Relaxed structures: P-62m CaAgP(10-10) on Fm-3m GeTe(111)

1 cell of CaAgP(10-10) on 2 of GeTe(111), with [0001] along [10-1]; the film is strained by +4.0% and +0.7% in the plane and −1.4% along its normal. The learned potential PET-MAD placed the film on the substrate, for up to three pairs of terminations. DFT then relaxed up to 6 Å on each side of the interface, with the rest of the substrate held and the rest of the film rigid, and the same atoms of each slab alone.

The interface (12 Ag, 12 Ca, 14 Ge, 12 P and 14 Te atoms), relaxed in r2SCAN+rVV10:
64
Lattice="4.2036 0 0 0 7.2808 0 0 0 61.44" pbc="T T F"
Ge 2.116 6.057 6.967
Te 0.015 4.823 8.338
Te 2.106 1.146 8.357
Ge 0.008 0.042 9.892
Ge 2.106 3.708 10.409
Te 0.004 2.41 11.874
Te 2.103 6.015 11.96
Ge 2.102 1.214 13.641
Ge 0 4.854 13.641
Te 0 0 15.357
Te 2.102 3.64 15.357
Ge 0 2.427 17.073
Ge 2.102 6.067 17.073
Te 2.102 1.214 18.79
Te 0 4.854 18.79
Ge 0 0 20.506
Ge 2.102 3.64 20.506
Te 0 2.427 22.222
Te 2.102 6.067 22.222
Ge 2.102 1.214 23.938
Ge 0 4.854 23.938
Te 2.101 3.617 25.603
Te 0 7.256 25.658
Ge 2.101 6.307 27.334
Ge 4.202 2.518 27.397
Te 2.101 1.237 29.012
Te 4.203 4.881 29.117
Ge 2.101 4.316 30.878
Ca 4.202 0.5 31.322
P 2.1 6.113 32.336
Ag 2.1 2.71 32.828
Ca 4.202 5.107 34.08
P 4.202 2.124 34.194
Ag 2.102 0.344 34.39
Ag 2.099 3.077 35.738
P 2.1 5.763 36.202
Ca 4.202 0.623 36.694
Ca 4.202 4.278 37.715
P 2.1 2.155 38.196
Ag 2.099 6.69 38.689
Ca 4.202 1.513 40.187
Ag 2.099 3.961 40.185
P 4.202 5.812 40.186
Ag 2.101 6.688 41.682
P 2.1 2.154 42.179
Ca 4.202 4.28 42.657
Ca 4.202 0.637 43.694
P 2.1 5.796 44.175
Ag 2.099 3.05 44.669
Ag 2.099 0.321 46.164
P 4.202 2.171 46.165
Ca 4.202 5.153 46.166
Ag 2.101 3.048 47.661
P 2.1 5.794 48.159
Ca 4.202 0.64 48.636
Ca 4.202 4.278 49.673
P 2.099 2.155 50.114
Ag 2.098 6.662 50.611
Ag 2.095 3.981 52.098
Ca 4.199 1.533 52.152
P 0 5.8 52.242
Ag 2.097 7.001 53.462
P 2.097 2.236 54.082
Ca 4.199 3.977 54.532

The strained slab of P-62m CaAgP(10-10) alone (12 Ag, 12 Ca and 12 P atoms), relaxed in r2SCAN+rVV10:
36
Lattice="4.2036 0 0 0 7.2808 0 0 0 35.84" pbc="T T F"
Ca 4.201 0.308 6.545
P 2.099 5.857 7.002
Ag 2.098 3.319 7.637
P 4.202 2.125 8.824
Ca 4.201 5.126 8.928
Ag 2.1 0.307 8.973
Ag 2.1 2.97 10.479
P 2.1 5.761 10.97
Ca 4.202 0.605 11.398
Ca 4.203 4.252 12.457
P 2.101 2.13 12.938
Ag 2.1 6.664 13.432
Ca 4.202 1.487 14.93
Ag 2.1 3.935 14.928
P 4.202 5.786 14.928
Ag 2.102 6.662 16.424
P 2.1 2.128 16.922
Ca 4.203 4.254 17.399
Ca 4.203 0.612 18.437
P 2.101 5.77 18.917
Ag 2.1 3.024 19.411
Ag 2.1 0.295 20.907
P 4.202 2.146 20.907
Ca 4.202 5.128 20.909
Ag 2.102 3.022 22.404
P 2.1 5.768 22.901
Ca 4.203 0.614 23.378
Ca 4.203 4.252 24.416
P 2.1 2.129 24.857
Ag 2.099 6.637 25.353
Ag 2.095 3.955 26.841
Ca 4.199 1.508 26.895
P 0.001 5.775 26.984
Ag 2.097 6.975 28.204
P 2.098 2.211 28.824
Ca 4.2 3.951 29.275

The interface (12 Ag, 12 Ca, 14 Ge, 12 P and 14 Te atoms), relaxed in r2SCAN+rVV10:
64
Lattice="4.2036 0 0 0 7.2808 0 0 0 60.48" pbc="T T F"
Ge 2.116 6.057 6.715
Te 2.106 1.146 8.105
Te 0.015 4.823 8.086
Ge 0.008 0.042 9.639
Ge 2.106 3.708 10.157
Te 0.004 2.41 11.622
Te 2.103 6.015 11.707
Ge 2.102 1.214 13.389
Ge 0 4.854 13.389
Te 0 0 15.105
Te 2.102 3.64 15.105
Ge 0 2.427 16.821
Ge 2.102 6.067 16.821
Te 2.102 1.214 18.537
Te 0 4.854 18.537
Ge 0 0 20.253
Ge 2.102 3.64 20.253
Te 0 2.427 21.969
Te 2.102 6.067 21.969
Ge 2.102 1.214 23.685
Ge 0 4.854 23.685
Te 0.033 0.052 25.381
Te 2.149 3.654 25.416
Ge 4.189 2.348 27.124
Ge 1.907 5.969 27.084
Te 4.142 4.981 28.785
Te 2.208 1.138 28.908
Ge 1.556 3.392 30.273
Ca 0.434 7.22 31.37
Ag 2.896 4.69 31.976
P 0.299 2.648 32.106
Ag 2.416 1.886 33.267
P 2.576 6.516 33.604
Ca 0.556 4.406 34.306
Ca 0.445 0.727 35.162
P 2.603 2.833 35.743
Ag 2.615 5.632 36.218
Ag 2.599 1.03 37.695
Ca 0.498 3.478 37.697
P 0.498 6.46 37.696
Ag 2.601 5.584 39.192
P 2.6 2.838 39.689
Ca 0.498 0.711 40.167
Ca 0.498 4.354 41.204
P 2.6 6.476 41.685
Ag 2.599 1.942 42.179
P 0.498 2.82 43.675
Ag 2.599 4.671 43.675
Ca 0.498 7.119 43.676
Ag 2.601 1.943 45.171
P 2.6 6.478 45.669
Ca 0.498 4.352 46.146
Ca 0.498 0.714 47.184
P 2.6 2.836 47.664
Ag 2.599 5.582 48.158
Ag 2.598 1.04 49.638
P 0.5 6.429 49.566
Ca 0.497 3.487 49.68
Ag 2.598 5.552 51.1
P 2.598 2.879 51.684
Ca 0.497 0.51 52.042
Ca 0.497 4.467 53.301
P 2.595 6.345 53.568
Ag 2.599 1.525 53.792

The strained slab of P-62m CaAgP(10-10) alone (12 Ag, 12 Ca and 12 P atoms), relaxed in r2SCAN+rVV10:
36
Lattice="4.2036 0 0 0 7.2808 0 0 0 35.84" pbc="T T F"
P 0.507 2.736 6.938
Ca 0.506 7.211 6.891
Ag 2.61 4.355 7.069
Ag 2.608 1.879 8.366
P 2.608 6.477 8.713
Ca 0.507 4.294 9.327
Ca 0.507 0.722 10.343
P 2.609 2.824 10.873
Ag 2.609 5.566 11.326
Ag 2.608 1.02 12.821
Ca 0.507 3.468 12.823
P 0.507 6.449 12.821
Ag 2.61 5.573 14.317
P 2.609 2.827 14.815
Ca 0.508 0.701 15.292
Ca 0.508 4.343 16.33
P 2.609 6.466 16.81
Ag 2.609 1.931 17.304
P 0.507 2.809 18.8
Ag 2.608 4.66 18.8
Ca 0.507 7.108 18.802
Ag 2.61 1.933 20.297
P 2.609 6.467 20.794
Ca 0.508 4.341 21.271
Ca 0.508 0.703 22.309
P 2.609 2.825 22.79
Ag 2.609 5.571 23.283
P 0.509 6.418 24.691
Ag 2.607 1.029 24.763
Ca 0.506 3.476 24.805
Ag 2.607 5.542 26.226
P 2.608 2.868 26.81
Ca 0.506 0.499 27.168
Ca 0.506 4.457 28.427
P 2.605 6.334 28.694
Ag 2.608 1.515 28.918

The interface (12 Ag, 12 Ca, 14 Ge, 12 P and 14 Te atoms), relaxed in r2SCAN+rVV10:
64
Lattice="4.2036 0 0 0 7.2808 0 0 0 60.48" pbc="T T F"
Ge 2.116 6.057 6.786
Te 2.106 1.146 8.176
Te 0.015 4.823 8.157
Ge 0.008 0.042 9.711
Ge 2.106 3.708 10.228
Te 0.004 2.41 11.693
Te 2.103 6.015 11.779
Ge 2.102 1.214 13.46
Ge 0 4.854 13.46
Te 0 0 15.177
Te 2.102 3.64 15.177
Ge 0 2.427 16.893
Ge 2.102 6.067 16.893
Te 2.102 1.214 18.609
Te 0 4.854 18.609
Ge 0 0 20.325
Ge 2.102 3.64 20.325
Te 0 2.427 22.041
Te 2.102 6.067 22.041
Ge 2.102 1.214 23.757
Ge 0 4.854 23.757
Te 2.079 3.678 25.447
Te 4.181 0.057 25.454
Ge 2.205 5.971 27.091
Ge 0.035 2.319 27.294
Te 0.007 4.917 28.806
Te 2.102 1.18 28.907
Ge 2.398 3.373 30.487
Ag 0.07 5.24 31.547
P 4.147 2.431 32.049
Ca 2.063 0.39 32.084
Ca 2.061 3.937 33.503
P 4.161 6.141 33.851
Ag 4.129 1.528 34.431
P 2.027 2.468 35.932
Ag 4.155 4.351 35.913
Ca 2.044 6.804 35.857
Ag 4.141 1.612 37.38
P 4.139 6.146 37.877
Ca 2.038 4.02 38.355
Ca 2.038 0.382 39.392
P 4.139 2.504 39.873
Ag 4.139 5.25 40.367
Ag 4.139 0.699 41.863
Ca 2.038 3.147 41.864
P 2.038 6.128 41.863
Ag 4.141 5.252 43.359
P 4.139 2.506 43.857
Ca 2.038 0.38 44.334
Ca 2.038 4.022 45.372
P 4.139 6.144 45.852
Ag 4.139 1.61 46.346
P 2.038 2.488 47.842
Ag 4.139 4.339 47.842
Ca 2.038 6.787 47.844
Ag 4.141 1.612 49.338
P 4.138 6.138 49.794
Ca 2.038 4.045 50.307
Ca 2.037 0.327 51.311
P 4.138 2.508 51.946
Ag 4.138 5.228 52.297
Ag 4.138 0.442 53.597
Ca 2.034 3.276 53.745
P 2.04 6.095 53.735

The strained slab of P-62m CaAgP(10-10) alone (12 Ag, 12 Ca and 12 P atoms), relaxed in r2SCAN+rVV10:
36
Lattice="4.2036 0 0 0 7.2808 0 0 0 35.84" pbc="T T F"
Ag 4.167 4.912 6.901
P 4.167 2.453 7.145
Ca 2.065 0.552 7.38
Ca 2.065 3.884 8.656
P 4.167 6.242 9.009
Ag 4.167 1.608 9.592
Ca 2.065 6.848 11.026
P 2.066 2.513 11.125
Ag 4.165 4.409 11.082
Ag 4.167 1.668 12.554
P 4.166 6.203 13.052
Ca 2.064 4.076 13.529
Ca 2.064 0.438 14.567
P 4.166 2.561 15.047
Ag 4.165 5.307 15.541
Ag 4.165 0.755 17.037
Ca 2.064 3.203 17.039
P 2.064 6.185 17.037
Ag 4.167 5.308 18.533
P 4.166 2.562 19.031
Ca 2.064 0.436 19.508
Ca 2.064 4.079 20.546
P 4.166 6.201 21.026
Ag 4.165 1.666 21.52
P 2.064 2.545 23.016
Ag 4.165 4.395 23.016
Ca 2.064 6.843 23.018
Ag 4.167 1.668 24.513
P 4.165 6.194 24.968
Ca 2.064 4.102 25.481
Ca 2.063 0.383 26.485
P 4.164 2.565 27.12
Ag 4.165 5.285 27.471
Ag 4.164 0.498 28.772
Ca 2.06 3.333 28.919
P 2.066 6.152 28.909
